Relaxed structures from a DFT study of these cases:
- HfCl4 adsorbed on a full inhibitor layer of 3-hexyne (bound by hexyne → C6H9* + ½ H2; 3.4 per nm²) on bare W(110)
- the reaction HfCl4 → HfCl3* + Cl* at a full inhibitor layer of 3-hexyne (bound by hexyne → C6H9* + ½ H2; 3.4 per nm²) on bare W(110)
- HfCl4 adsorbed on a full inhibitor layer of 3-hexyne (bound by hexyne → C6H9* + ½ H2; 3.4 per nm²), less one molecule per cell, on bare W(110)
- the reaction HfCl4 → HfCl3* + Cl* at a full inhibitor layer of 3-hexyne (bound by hexyne → C6H9* + ½ H2; 3.4 per nm²), less one molecule per cell, on bare W(110)

They can include metastable forms and reference structures, such as a clean host or a free molecule. Learned potentials proposed many of the starting structures, and made any amorphous part.

A slab (C30Cl4H45HfW84), relaxed in r2SCAN+rVV10 with the first 42 atoms held:
164
Lattice="12.9382 0 0 -5.9863 11.47 0 0 0 30" pbc="T T F"
W 3.862 0.273 6
W 11.586 0.819 6
W 6.373 1.365 6
W 1.159 1.912 6
W 8.883 2.458 6
W 3.669 3.004 6
W -1.545 3.55 6
W 6.179 4.096 6
W 0.965 4.643 6
W 8.69 5.189 6
W 3.476 5.735 6
W -1.738 6.281 6
W 5.986 6.827 6
W 0.772 7.374 6
W 8.497 7.92 6
W 3.283 8.466 6
W -1.931 9.012 6
W 5.793 9.558 6
W 0.579 10.104 6
W -4.635 10.651 6
W 3.09 11.197 6
W 0 0 8.235
W 7.724 0.546 8.235
W 2.51 1.092 8.235
W 10.235 1.639 8.235
W 5.021 2.185 8.235
W -0.193 2.731 8.235
W 7.531 3.277 8.235
W 2.317 3.823 8.235
W 10.042 4.37 8.235
W 4.828 4.916 8.235
W -0.386 5.462 8.235
W 7.338 6.008 8.235
W 2.124 6.554 8.235
W -3.09 7.101 8.235
W 4.635 7.647 8.235
W -0.579 8.193 8.235
W 7.145 8.739 8.235
W 1.931 9.285 8.235
W -3.283 9.832 8.235
W 4.441 10.378 8.235
W -0.772 10.924 8.235
W 8.517 7.916 10.443
W -4.637 10.645 10.433
W 3.851 0.291 10.476
W 11.563 0.8 10.496
W 6.364 1.361 10.469
W 1.156 1.917 10.484
W 8.882 2.434 10.46
W 3.672 3.026 10.452
W -1.541 3.554 10.474
W 6.173 4.084 10.482
W 0.973 4.654 10.493
W 8.688 5.172 10.462
W 3.473 5.739 10.464
W -1.735 6.293 10.453
W 5.99 6.823 10.48
W 0.776 7.373 10.473
W 3.302 8.472 10.513
W -1.924 9.025 10.485
W 5.81 9.562 10.463
W 0.578 10.099 10.479
W 3.07 11.185 10.484
W 2.519 1.097 12.614
W 10.037 4.366 12.596
W 7.359 6.004 12.643
W -3.099 7.064 12.631
W 7.125 8.737 12.619
W -3.308 9.84 12.634
W 0.056 0.039 12.704
W 7.734 0.526 12.665
W 10.201 1.679 12.661
W 4.981 2.184 12.728
W -0.205 2.736 12.679
W 7.544 3.279 12.655
W 2.331 3.825 12.677
W 4.84 4.942 12.666
W -0.42 5.444 12.672
W 2.16 6.578 12.741
W 4.656 7.656 12.683
W -0.585 8.179 12.668
W -0.767 10.971 12.743
W 1.881 9.272 12.762
W 4.461 10.386 12.766
C -1.615 9.545 14.099
C 5.842 3.536 14.159
C 0.596 3.989 14.227
C 6.637 4.714 14.226
C 1.223 5.264 14.159
C -2.388 8.361 14.177
C 6.231 10.149 14.153
C 2.837 10.581 14.223
C 9.391 0.42 14.25
C 5.548 8.905 14.251
C 5.148 2.545 14.949
C -0.914 10.483 14.938
C 6.802 11.225 14.932
C 1.772 6.317 14.98
H 2.954 8.67 15.102
C 2.328 9.553 15.076
H 3.388 3.723 15.237
H 1.042 7.083 15.232
H 0.041 10.082 15.218
H -3.252 6.759 15.306
H -4.178 10.411 15.321
H 12.054 0.412 15.386
H 5.789 1.805 15.416
H 10.499 1.885 15.374
H -0.177 2.352 15.383
H 7.54 6.268 15.398
H 8.08 2.514 15.505
C 7.258 5.216 15.531
H 4.623 7.457 15.529
C -2.798 7.741 15.505
C 9.726 1.122 15.56
C 0.251 3.346 15.565
H 8.214 4.691 15.641
C 5.394 8.227 15.602
H 3.544 0.318 15.67
C 3.948 2.95 15.766
H -1.599 4.433 15.84
H 3.666 5.631 15.78
H 6.324 7.681 15.773
C -4.934 11.031 15.806
H 3.265 2.119 15.931
H 1.51 0.525 16.039
H -0.838 7.006 15.987
H -3.593 8.353 15.95
H 1.185 3.167 16.11
C 2.718 6.044 16.121
C -1.633 11.179 16.054
C 8.537 1.816 16.21
H 10.168 0.401 16.254
C -0.704 4.17 16.415
C 1.697 9.778 16.434
H 7.772 1.103 16.514
C -1.641 7.561 16.474
H 1.153 10.715 16.525
H 5.02 0.357 16.626
H 4.377 9.877 16.579
H -0.231 5.097 16.74
H 5.464 5.518 16.73
H 2.923 6.966 16.67
H 1.019 8.965 16.705
H 4.217 3.349 16.753
C 6.445 5.048 16.805
H 2.294 5.331 16.842
H -1.24 8.522 16.796
C 5.136 9.131 16.799
H -5.184 10.536 16.761
H -2.07 10.463 16.764
H 6.298 3.991 17.03
H 8.857 2.374 17.094
H 6.041 9.656 17.091
H 2.482 9.795 17.2
H -1.012 3.612 17.302
H -1.956 7.002 17.358
H 6.974 5.505 17.645
H 4.801 8.542 17.657
Cl 11.944 0.779 18.561
Cl 2.747 1.341 18.762
Cl -4.583 9.255 19.188
Hf 0.992 0.043 19.484
Cl 0.812 0.378 21.749

A slab (C30Cl4H45HfW84), relaxed in r2SCAN+rVV10 with the first 42 atoms held:
164
Lattice="12.9382 0 0 -5.9863 11.47 0 0 0 30" pbc="T T F"
W 3.862 0.273 6
W 11.586 0.819 6
W 6.373 1.365 6
W 1.159 1.912 6
W 8.883 2.458 6
W 3.669 3.004 6
W -1.545 3.55 6
W 6.179 4.096 6
W 0.965 4.643 6
W 8.69 5.189 6
W 3.476 5.735 6
W -1.738 6.281 6
W 5.986 6.827 6
W 0.772 7.374 6
W 8.497 7.92 6
W 3.283 8.466 6
W -1.931 9.012 6
W 5.793 9.558 6
W 0.579 10.104 6
W -4.635 10.651 6
W 3.09 11.197 6
W 0 0 8.235
W 7.724 0.546 8.235
W 2.51 1.092 8.235
W 10.235 1.639 8.235
W 5.021 2.185 8.235
W -0.193 2.731 8.235
W 7.531 3.277 8.235
W 2.317 3.823 8.235
W 10.042 4.37 8.235
W 4.828 4.916 8.235
W -0.386 5.462 8.235
W 7.338 6.008 8.235
W 2.124 6.554 8.235
W -3.09 7.101 8.235
W 4.635 7.647 8.235
W -0.579 8.193 8.235
W 7.145 8.739 8.235
W 1.931 9.285 8.235
W -3.283 9.832 8.235
W 4.441 10.378 8.235
W -0.772 10.924 8.235
W 8.517 7.916 10.442
W -4.638 10.646 10.434
W 3.85 0.291 10.476
W 11.563 0.801 10.495
W 6.364 1.361 10.47
W 1.157 1.917 10.484
W 8.882 2.434 10.46
W 3.673 3.026 10.452
W -1.539 3.554 10.475
W 6.173 4.084 10.482
W 0.973 4.654 10.492
W 8.689 5.172 10.462
W 3.474 5.74 10.463
W -1.733 6.292 10.455
W 5.99 6.822 10.482
W 0.775 7.375 10.473
W 3.302 8.472 10.516
W -1.924 9.025 10.485
W 5.809 9.561 10.463
W 0.576 10.1 10.48
W 3.069 11.184 10.484
W 2.52 1.097 12.617
W 10.04 4.366 12.599
W 7.358 6.002 12.644
W -3.101 7.06 12.63
W 7.122 8.736 12.616
W -3.31 9.838 12.633
W 0.063 0.039 12.704
W 7.733 0.53 12.666
W 10.205 1.681 12.658
W 4.983 2.181 12.727
W -0.203 2.738 12.683
W 7.546 3.279 12.657
W 2.333 3.825 12.674
W 4.842 4.945 12.666
W -0.416 5.444 12.678
W 2.157 6.582 12.737
W 4.655 7.658 12.697
W -0.587 8.176 12.669
W -0.767 10.968 12.747
W 1.876 9.277 12.765
W 4.462 10.384 12.767
C -1.633 9.543 14.092
C 6.199 10.159 14.139
C 9.405 0.429 14.249
C 5.839 3.533 14.158
C 0.607 3.994 14.227
C 6.635 4.71 14.231
C 1.254 5.26 14.161
C -2.39 8.349 14.177
C 2.837 10.596 14.207
C 5.567 8.884 14.27
C 5.151 2.535 14.947
C -0.925 10.469 14.937
C 6.81 11.205 14.93
C 1.815 6.319 14.969
H 2.954 8.706 15.135
C 2.327 9.588 15.082
H 3.388 3.707 15.25
H 0.016 10.04 15.228
H -3.254 6.76 15.329
H 1.083 7.067 15.265
H 12.081 0.419 15.376
H 5.799 1.798 15.41
H 10.565 1.797 15.441
H -0.178 2.352 15.365
H 7.458 6.279 15.442
H -4.212 10.314 15.355
H 8.202 2.589 15.509
C 7.244 5.209 15.543
C -2.779 7.734 15.514
C 9.741 1.083 15.584
C 0.265 3.338 15.559
H 8.229 4.737 15.625
H 3.753 5.64 15.641
H 5.166 7.25 15.619
H 3.504 0.27 15.666
C 5.635 8.235 15.654
C 3.947 2.924 15.766
H 6.704 8.048 15.806
C -4.979 10.913 15.849
H 3.264 2.089 15.912
H -1.568 4.445 15.865
H -0.824 6.96 15.948
C 2.838 6.072 16.046
H -3.552 8.359 15.979
H 1.202 3.136 16.091
C -1.649 11.162 16.051
H 1.476 0.374 16.178
C 8.58 1.843 16.211
H 10.108 0.313 16.271
C -0.671 4.163 16.428
C 1.708 9.9 16.427
H 1.104 10.802 16.436
H 7.753 1.183 16.469
H 3.097 7.01 16.542
C -1.598 7.541 16.45
H 4.988 0.369 16.607
H -1.165 8.497 16.744
H -5.302 10.353 16.741
H 4.213 3.305 16.761
C 6.465 4.955 16.826
H -0.182 5.078 16.761
H 2.465 5.39 16.822
H 5.461 5.377 16.792
H 1.095 9.073 16.796
H 5.443 10.061 16.811
H -2.056 10.443 16.776
H 4.044 9.002 16.924
C 5.126 9.019 16.854
H 6.374 3.885 17.014
H 8.906 2.356 17.12
H 2.501 10.062 17.168
H -0.978 3.597 17.31
H -1.898 7.004 17.352
H 6.992 5.406 17.671
H 5.525 8.582 17.773
Cl 11.964 0.797 18.571
Cl 2.769 1.313 18.783
Cl -4.596 9.25 19.222
Hf 0.997 0.04 19.508
Cl 0.812 0.391 21.771

A slab (C30Cl4H45HfW84), relaxed in r2SCAN+rVV10 with the first 42 atoms held:
164
Lattice="12.9382 0 0 -5.9863 11.47 0 0 0 30" pbc="T T F"
W 3.862 0.273 6
W 11.586 0.819 6
W 6.373 1.365 6
W 1.159 1.912 6
W 8.883 2.458 6
W 3.669 3.004 6
W -1.545 3.55 6
W 6.179 4.096 6
W 0.965 4.643 6
W 8.69 5.189 6
W 3.476 5.735 6
W -1.738 6.281 6
W 5.986 6.827 6
W 0.772 7.374 6
W 8.497 7.92 6
W 3.283 8.466 6
W -1.931 9.012 6
W 5.793 9.558 6
W 0.579 10.104 6
W -4.635 10.651 6
W 3.09 11.197 6
W 0 0 8.235
W 7.724 0.546 8.235
W 2.51 1.092 8.235
W 10.235 1.639 8.235
W 5.021 2.185 8.235
W -0.193 2.731 8.235
W 7.531 3.277 8.235
W 2.317 3.823 8.235
W 10.042 4.37 8.235
W 4.828 4.916 8.235
W -0.386 5.462 8.235
W 7.338 6.008 8.235
W 2.124 6.554 8.235
W -3.09 7.101 8.235
W 4.635 7.647 8.235
W -0.579 8.193 8.235
W 7.145 8.739 8.235
W 1.931 9.285 8.235
W -3.283 9.832 8.235
W 4.441 10.378 8.235
W -0.772 10.924 8.235
W -1.743 6.295 10.446
W 8.513 7.913 10.443
W -4.638 10.645 10.427
W 3.85 0.285 10.458
W 11.559 0.802 10.487
W 6.359 1.362 10.478
W 1.157 1.92 10.477
W 8.882 2.428 10.466
W 3.691 3.028 10.467
W -1.546 3.553 10.474
W 6.191 4.086 10.47
W 0.969 4.651 10.487
W 8.691 5.171 10.467
W 3.465 5.749 10.502
W 5.985 6.809 10.504
W 0.778 7.373 10.477
W 3.306 8.471 10.522
W -1.924 9.025 10.482
W 5.806 9.554 10.465
W 0.575 10.1 10.475
W 3.067 11.182 10.486
W 2.547 1.121 12.592
W 10.031 4.375 12.588
W 7.37 6.005 12.646
W -3.086 7.082 12.633
W 7.123 8.738 12.627
W -3.305 9.834 12.618
W 0.073 0.042 12.661
W 7.742 0.519 12.665
W 10.218 1.671 12.662
W 5.016 2.205 12.67
W -0.203 2.736 12.669
W 7.523 3.267 12.674
W 2.294 3.761 12.696
W 4.806 4.89 12.718
W -0.422 5.449 12.668
W 2.085 6.548 12.715
W 4.682 7.696 12.736
W -0.599 8.204 12.665
W -0.785 10.996 12.738
W 1.875 9.252 12.76
W 4.475 10.372 12.763
C -1.607 9.572 14.113
C 6.26 10.196 14.126
C 9.423 0.359 14.196
C 0.679 4.058 14.222
C 6.615 4.661 14.16
C -2.392 8.394 14.182
C 2.781 10.566 14.2
C 5.801 3.493 14.287
C 0.862 5.482 14.364
C 5.596 8.955 14.359
Cl 3.912 6.271 14.569
H -0.322 2.258 14.87
H 3.203 2.948 14.915
H 7.467 6.516 14.854
C -0.95 10.555 14.941
C 6.92 11.246 14.874
C 2.336 9.481 15.049
H 10.414 2.038 15.061
H 1.008 7.374 15.227
H 3.093 8.713 15.156
H 0.029 10.207 15.207
H -4.065 10.408 15.203
H 12.223 0.472 15.348
C 0.102 3.187 15.324
C 7.055 5.563 15.282
H -3.343 6.811 15.252
C 9.852 1.145 15.406
C 1.111 6.313 15.426
C -2.877 7.78 15.485
H 5.447 1.839 15.582
C 5.286 2.926 15.612
H -1.77 4.229 15.555
H 7.944 2.11 15.677
H 8.979 4.657 15.651
C -4.828 10.969 15.745
H 3.65 0.545 15.756
C 3.779 3.174 15.838
H 6.182 5.901 15.842
C 5.624 8.564 15.848
H 0.921 2.785 15.935
H -3.684 8.407 15.88
H 10.56 0.565 16
H 5.05 7.661 16.025
H 1.609 0.439 16.068
H 3.544 4.216 16.093
H -1.039 6.881 16.138
H 6.666 8.297 16.069
C -1.65 11.238 16.087
C -0.976 3.822 16.19
C 8.1 4.983 16.215
C 8.714 1.621 16.28
C 1.642 9.663 16.392
C -1.803 7.551 16.534
H 1.18 10.639 16.52
H 3.324 2.515 16.588
H 0.875 8.909 16.583
H 4.211 10.035 16.585
H 7.722 4.101 16.732
H -5.076 10.402 16.654
H -2.227 10.536 16.701
H 5.076 0.218 16.758
H 8.259 0.789 16.814
H -0.586 4.64 16.792
C 1.569 5.95 16.796
H -1.323 8.488 16.82
H -1.41 3.084 16.867
C 5.168 9.605 16.867
H 9.08 2.33 17.02
H 1.655 4.875 16.951
H 8.404 5.711 16.97
H 2.538 6.41 17.021
H 5.878 10.418 16.989
H 2.38 9.558 17.196
H -2.231 7.097 17.431
H 0.875 6.347 17.547
Hf 5.28 3.352 17.792
H 5.046 9.124 17.841
Cl 5.068 5.617 18.272
Cl 7.141 2.593 18.944
Cl 3.658 2.171 19.015

A slab (C30Cl4H45HfW84), relaxed in r2SCAN+rVV10 with the first 42 atoms held:
164
Lattice="12.9382 0 0 -5.9863 11.47 0 0 0 30" pbc="T T F"
W 3.862 0.273 6
W 11.586 0.819 6
W 6.373 1.365 6
W 1.159 1.912 6
W 8.883 2.458 6
W 3.669 3.004 6
W -1.545 3.55 6
W 6.179 4.096 6
W 0.965 4.643 6
W 8.69 5.189 6
W 3.476 5.735 6
W -1.738 6.281 6
W 5.986 6.827 6
W 0.772 7.374 6
W 8.497 7.92 6
W 3.283 8.466 6
W -1.931 9.012 6
W 5.793 9.558 6
W 0.579 10.104 6
W -4.635 10.651 6
W 3.09 11.197 6
W 0 0 8.235
W 7.724 0.546 8.235
W 2.51 1.092 8.235
W 10.235 1.639 8.235
W 5.021 2.185 8.235
W -0.193 2.731 8.235
W 7.531 3.277 8.235
W 2.317 3.823 8.235
W 10.042 4.37 8.235
W 4.828 4.916 8.235
W -0.386 5.462 8.235
W 7.338 6.008 8.235
W 2.124 6.554 8.235
W -3.09 7.101 8.235
W 4.635 7.647 8.235
W -0.579 8.193 8.235
W 7.145 8.739 8.235
W 1.931 9.285 8.235
W -3.283 9.832 8.235
W 4.441 10.378 8.235
W -0.772 10.924 8.235
W -1.743 6.296 10.445
W 8.514 7.914 10.441
W -4.637 10.644 10.428
W 3.85 0.287 10.46
W 11.559 0.802 10.487
W 6.358 1.362 10.481
W 1.156 1.919 10.477
W 8.882 2.428 10.467
W 3.691 3.027 10.468
W -1.547 3.553 10.474
W 6.19 4.085 10.472
W 0.967 4.651 10.484
W 8.691 5.17 10.466
W 3.465 5.75 10.5
W 5.986 6.809 10.503
W 0.779 7.372 10.476
W 3.306 8.471 10.522
W -1.924 9.026 10.482
W 5.806 9.554 10.464
W 0.575 10.101 10.476
W 3.067 11.181 10.486
W 2.548 1.117 12.594
W 10.032 4.374 12.588
W 7.371 6.006 12.641
W -3.086 7.081 12.633
W 7.124 8.736 12.627
W -3.303 9.833 12.619
W 0.075 0.042 12.661
W 7.743 0.518 12.666
W 10.216 1.67 12.661
W 5.011 2.209 12.684
W -0.205 2.735 12.671
W 7.523 3.268 12.674
W 2.294 3.759 12.686
W 4.804 4.893 12.72
W -0.42 5.449 12.666
W 2.089 6.545 12.716
W 4.685 7.697 12.736
W -0.597 8.2 12.663
W -0.783 10.996 12.74
W 1.877 9.249 12.759
W 4.477 10.371 12.765
C -1.603 9.566 14.112
C 6.263 10.197 14.127
C 9.423 0.356 14.2
C 0.679 4.054 14.217
C 6.616 4.665 14.157
C -2.389 8.391 14.183
C 2.783 10.562 14.2
C 5.797 3.501 14.287
C 0.862 5.477 14.364
C 5.601 8.955 14.36
Cl 3.916 6.282 14.576
H -0.356 2.262 14.839
H 7.459 6.517 14.873
C -0.939 10.547 14.937
C 6.924 11.246 14.875
H 3.331 3.717 14.971
C 2.339 9.475 15.047
H 10.403 2.031 15.083
H 1.01 7.367 15.228
H 3.099 8.709 15.152
H 0.039 10.195 15.2
H -4.06 10.406 15.205
H 12.228 0.473 15.349
C 0.084 3.182 15.306
C 7.05 5.559 15.288
H -3.347 6.814 15.256
C 9.846 1.133 15.418
C 1.111 6.306 15.427
H -1.765 4.263 15.536
C -2.876 7.78 15.488
H 5.415 1.891 15.638
C 5.266 2.979 15.633
H 8.978 4.658 15.65
H 3.663 0.534 15.745
H 7.93 2.079 15.69
C -4.824 10.967 15.747
H 6.172 5.886 15.848
C 5.637 8.562 15.849
H 0.891 2.756 15.916
C 3.773 3.276 15.874
H -3.679 8.413 15.883
H 10.553 0.55 16.01
H 5.07 7.654 16.027
H 1.615 0.436 16.072
H 3.178 2.406 16.148
H -1.04 6.876 16.142
H 6.682 8.304 16.066
C -1.631 11.237 16.082
C -0.989 3.825 16.173
C 8.095 4.971 16.215
C 8.704 1.597 16.294
C 1.644 9.648 16.391
C -1.802 7.548 16.537
H 1.181 10.623 16.525
H 3.559 4.057 16.642
H 0.877 8.893 16.577
H 4.211 10.015 16.596
H 5.097 0.231 16.739
H 7.729 4.068 16.71
H -5.073 10.4 16.656
H -2.198 10.539 16.709
H 8.255 0.761 16.829
H -1.448 3.086 16.832
H -0.585 4.621 16.795
C 1.567 5.938 16.796
H -1.319 8.484 16.823
C 5.175 9.597 16.871
H 9.065 2.308 17.035
H 1.628 4.861 16.951
H 8.389 5.683 16.988
H 2.547 6.377 17.017
H 5.876 10.42 16.987
H 2.381 9.539 17.195
H -2.233 7.097 17.434
H 0.883 6.351 17.548
Hf 5.397 3.461 17.796
H 5.067 9.115 17.846
Cl 5.147 5.721 18.312
Cl 3.738 2.241 18.894
Cl 7.222 2.673 19.004

A slab (C24Cl4H36HfW84), relaxed in r2SCAN+rVV10 with the first 42 atoms held:
149
Lattice="12.9382 0 0 -5.9863 11.47 0 0 0 30" pbc="T T F"
W 3.862 0.273 6
W 11.586 0.819 6
W 6.373 1.365 6
W 1.159 1.912 6
W 8.883 2.458 6
W 3.669 3.004 6
W -1.545 3.55 6
W 6.179 4.096 6
W 0.965 4.643 6
W 8.69 5.189 6
W 3.476 5.735 6
W -1.738 6.281 6
W 5.986 6.827 6
W 0.772 7.374 6
W 8.497 7.92 6
W 3.283 8.466 6
W -1.931 9.012 6
W 5.793 9.558 6
W 0.579 10.104 6
W -4.635 10.651 6
W 3.09 11.197 6
W 0 0 8.235
W 7.724 0.546 8.235
W 2.51 1.092 8.235
W 10.235 1.639 8.235
W 5.021 2.185 8.235
W -0.193 2.731 8.235
W 7.531 3.277 8.235
W 2.317 3.823 8.235
W 10.042 4.37 8.235
W 4.828 4.916 8.235
W -0.386 5.462 8.235
W 7.338 6.008 8.235
W 2.124 6.554 8.235
W -3.09 7.101 8.235
W 4.635 7.647 8.235
W -0.579 8.193 8.235
W 7.145 8.739 8.235
W 1.931 9.285 8.235
W -3.283 9.832 8.235
W 4.441 10.378 8.235
W -0.772 10.924 8.235
W 6.369 1.379 10.442
W -1.744 6.282 10.447
W 8.508 7.903 10.446
W 3.865 0.29 10.475
W 11.566 0.798 10.492
W 1.159 1.912 10.489
W 8.888 2.437 10.458
W 3.669 3.024 10.455
W -1.539 3.554 10.479
W 6.173 4.09 10.489
W 0.973 4.654 10.492
W 8.685 5.173 10.476
W 3.472 5.738 10.47
W 5.99 6.822 10.497
W 0.762 7.378 10.489
W 3.305 8.47 10.508
W -1.932 9.014 10.467
W 5.807 9.56 10.476
W 0.57 10.119 10.458
W -4.63 10.635 10.46
W 3.078 11.186 10.478
W 7.714 0.526 12.623
W 2.519 1.082 12.634
W 10.026 4.378 12.611
W -3.086 7.082 12.599
W -0.59 8.202 12.622
W 7.145 8.734 12.64
W -3.283 9.84 12.598
W -0.773 10.903 12.617
W 0.054 0.037 12.724
W 10.206 1.671 12.664
W 5.005 2.145 12.7
W -0.209 2.739 12.676
W 7.544 3.274 12.656
W 2.318 3.814 12.679
W 4.839 4.92 12.682
W -0.43 5.478 12.672
W 7.361 5.986 12.682
W 4.662 7.658 12.705
W 1.87 9.269 12.741
W 2.173 6.574 12.756
W 4.451 10.375 12.779
C 1.214 5.27 14.149
C 9.39 0.396 14.235
C 5.803 3.479 14.17
C 0.573 4.002 14.216
C 6.613 4.651 14.241
C 6.239 10.148 14.165
C 2.662 10.649 14.178
C 5.529 8.918 14.276
C 5.217 2.383 14.931
C 1.995 9.616 14.946
C 6.91 11.166 14.946
C 1.81 6.274 14.995
H 3.248 3.182 15.324
H 1.111 7.043 15.319
H -4.196 10.071 15.263
H 5.946 1.704 15.367
H 10.453 1.869 15.388
H -0.271 2.425 15.413
H 7.532 6.212 15.398
H 2.647 8.857 15.372
H 0.193 10.734 15.384
H 12.231 0.39 15.455
C 7.228 5.164 15.541
C 9.734 1.055 15.563
H 8.015 2.35 15.645
C 0.173 3.417 15.566
H 4.736 7.401 15.563
C 5.401 8.266 15.645
H 8.173 4.625 15.676
H 3.634 5.332 15.659
C 3.996 2.547 15.805
H -1.713 4.457 15.754
C 0.79 9.914 15.804
C -4.817 10.817 15.777
Cl -2.736 7.43 15.92
H 6.389 7.853 15.88
H 0.131 9.041 15.872
H 1.793 0.224 15.961
H 3.539 1.57 15.981
H 1.085 3.242 16.149
C 2.781 5.872 16.073
H 10.245 0.321 16.194
C 8.523 1.625 16.285
C -0.795 4.307 16.332
H 7.809 0.841 16.539
H -0.359 5.291 16.517
H 3.15 6.747 16.612
H 3.999 9.626 16.617
H 5.424 5.535 16.705
H 4.23 2.986 16.784
C 6.384 5.03 16.801
H 2.307 5.219 16.819
C 4.966 9.159 16.802
H 1.069 10.193 16.83
H -5.1 10.405 16.759
H 6.194 3.979 17.02
H 5.694 9.95 16.983
H 8.823 2.131 17.205
H -1.059 3.862 17.295
H 6.913 5.466 17.651
H 4.887 8.565 17.715
Cl -2 10.633 17.856
Hf -2.711 8.442 17.986
Cl 8.12 8.284 18.922
Cl -1.215 7.266 19.282

A slab (C24Cl4H36HfW84), relaxed in r2SCAN+rVV10 with the first 42 atoms held:
149
Lattice="12.9382 0 0 -5.9863 11.47 0 0 0 30" pbc="T T F"
W 3.862 0.273 6
W 11.586 0.819 6
W 6.373 1.365 6
W 1.159 1.912 6
W 8.883 2.458 6
W 3.669 3.004 6
W -1.545 3.55 6
W 6.179 4.096 6
W 0.965 4.643 6
W 8.69 5.189 6
W 3.476 5.735 6
W -1.738 6.281 6
W 5.986 6.827 6
W 0.772 7.374 6
W 8.497 7.92 6
W 3.283 8.466 6
W -1.931 9.012 6
W 5.793 9.558 6
W 0.579 10.104 6
W -4.635 10.651 6
W 3.09 11.197 6
W 0 0 8.235
W 7.724 0.546 8.235
W 2.51 1.092 8.235
W 10.235 1.639 8.235
W 5.021 2.185 8.235
W -0.193 2.731 8.235
W 7.531 3.277 8.235
W 2.317 3.823 8.235
W 10.042 4.37 8.235
W 4.828 4.916 8.235
W -0.386 5.462 8.235
W 7.338 6.008 8.235
W 2.124 6.554 8.235
W -3.09 7.101 8.235
W 4.635 7.647 8.235
W -0.579 8.193 8.235
W 7.145 8.739 8.235
W 1.931 9.285 8.235
W -3.283 9.832 8.235
W 4.441 10.378 8.235
W -0.772 10.924 8.235
W 6.371 1.38 10.443
W 8.509 7.902 10.446
W 3.866 0.289 10.474
W 11.563 0.801 10.491
W 1.159 1.912 10.487
W 8.888 2.439 10.463
W 3.668 3.022 10.454
W -1.54 3.554 10.481
W 6.173 4.09 10.488
W 0.971 4.654 10.493
W 8.685 5.173 10.478
W 3.469 5.739 10.466
W -1.744 6.282 10.451
W 5.987 6.823 10.496
W 0.762 7.379 10.488
W 3.305 8.47 10.508
W -1.932 9.013 10.468
W 5.806 9.56 10.476
W 0.571 10.12 10.458
W -4.629 10.634 10.459
W 3.078 11.187 10.479
W 7.719 0.529 12.629
W 2.521 1.084 12.636
W 10.027 4.376 12.615
W -3.083 7.081 12.604
W -0.584 8.198 12.621
W 7.144 8.729 12.637
W -3.282 9.838 12.594
W -0.769 10.9 12.616
W 0.063 0.037 12.712
W 10.203 1.668 12.673
W 4.998 2.14 12.698
W -0.212 2.739 12.676
W 7.542 3.279 12.666
W 2.316 3.81 12.675
W 4.828 4.922 12.668
W -0.423 5.475 12.677
W 7.359 5.99 12.681
W 4.662 7.664 12.708
W 1.877 9.267 12.734
W 2.177 6.571 12.759
W 4.455 10.38 12.782
C 5.82 3.468 14.147
C 9.39 0.377 14.25
C 0.575 4.001 14.216
C 6.552 4.69 14.22
C 1.238 5.257 14.155
C 6.258 10.156 14.157
C 2.641 10.644 14.187
C 5.532 8.935 14.28
C 5.238 2.389 14.931
C 1.965 9.601 14.938
C 6.983 11.147 14.927
C 1.847 6.257 15
H -4.162 9.978 15.209
H 5.975 1.696 15.334
H 1.147 7.019 15.341
H 0.146 10.711 15.332
H 12.355 0.407 15.448
H 10.095 2.06 15.38
H -0.331 2.433 15.374
H 3.287 3.183 15.408
H 7.499 6.242 15.355
H 2.612 8.853 15.388
C 6.964 5.299 15.549
C 9.766 1.028 15.572
C 0.164 3.398 15.553
H 3.721 5.376 15.647
H 4.719 7.469 15.615
C 5.385 8.334 15.669
H 0.049 8.996 15.736
C 0.715 9.867 15.745
C -4.745 10.747 15.734
H 8.726 4.078 15.812
H -1.67 4.514 15.77
H 1.903 0.129 15.914
C 4.083 2.601 15.877
Cl -2.755 7.35 15.859
H 6.368 7.933 15.937
H 10.636 0.504 15.976
H 1.071 3.162 16.123
H 6.061 5.572 16.105
C 2.836 5.86 16.068
H 7.721 1.379 16.194
H 3.663 1.636 16.173
C -0.765 4.304 16.348
C 7.846 4.386 16.385
H 3.995 9.773 16.535
C 8.661 1.025 16.618
H -0.287 5.261 16.569
H 3.156 6.734 16.639
H 7.299 3.49 16.677
H -5.029 10.339 16.718
H 4.389 3.126 16.794
H 2.39 5.16 16.787
C 4.934 9.279 16.778
H 0.932 10.1 16.795
H 8.5 0.02 17.003
H 5.683 10.049 16.966
H -1.055 3.836 17.292
H 8.182 4.894 17.292
H 8.925 1.674 17.455
H 4.794 8.72 17.707
Hf -2.849 8.223 17.983
Cl -2.069 10.393 18.012
Cl 7.919 8.059 18.758
Cl -1.483 6.931 19.311
